Relaxed crystal structures

Ca2Fe7O11 (C2/m), relaxed in r2SCAN+U:
{"group": "C2/m", "cell": {"a": 10.196, "b": 3.03, "c": 15.648, "beta": 117.96}, "sites": [["Ca", "4i", 0.6364, 0, 0.2257], ["Fe", "2a", 0, 0, 0], ["Fe", "4i", 0.803, 0, 0.1006], ["Fe", "4i", 0.9819, 0, 0.3545], ["Fe", "4i", 0.3266, 0, 0.453], ["O", "4i", 0.1839, 0, 0.1225], ["O", "4i", 0.384, 0, 0.0498], ["O", "4i", 0.9691, 0, 0.2279], ["O", "4i", 0.3316, 0, 0.3281], ["O", "4i", 0.6414, 0, 0.4062], ["O", "2c", 0, 0, 0.5]]}

Ca3Fe4O9 (C2/m), relaxed in r2SCAN+U:
{"group": "C2/m", "cell": {"a": 10.145, "b": 3.004, "c": 14.214, "beta": 123.01}, "sites": [["Ca", "4i", 0.2759, 0, 0.2128], ["Ca", "2c", 0, 0, 0.5], ["Fe", "4i", 0.4099, 0, 0.0581], ["Fe", "4i", 0.635, 0, 0.351], ["O", "2a", 0, 0, 0], ["O", "4i", 0.8021, 0, 0.0915], ["O", "4i", 0.599, 0, 0.2053], ["O", "4i", 0.9886, 0, 0.334], ["O", "4i", 0.2944, 0, 0.4168]]}

Ca2Fe7O11 (P-1), relaxed in r2SCAN+U:
{"group": "P-1", "cell": {"a": 3.03, "b": 5.254, "c": 13.999, "alpha": 83.53, "beta": 89.83, "gamma": 73.68}, "sites": [["Ca", "2i", 0.1374, 0.7155, 0.6804], ["Fe", "1a", 0, 0, 0], ["Fe", "2i", 0.3024, 0.4058, 0.0935], ["Fe", "2i", 0.3699, 0.2514, 0.5505], ["Fe", "2i", 0.4195, 0.161, 0.8039], ["O", "1b", 0, 0, 0.5], ["O", "2i", 0.0459, 0.9022, 0.8511], ["O", "2i", 0.2243, 0.5639, 0.2159], ["O", "2i", 0.2567, 0.49, 0.4226], ["O", "2i", 0.3383, 0.2832, 0.9592], ["O", "2i", 0.4679, 0.0585, 0.6766]]}
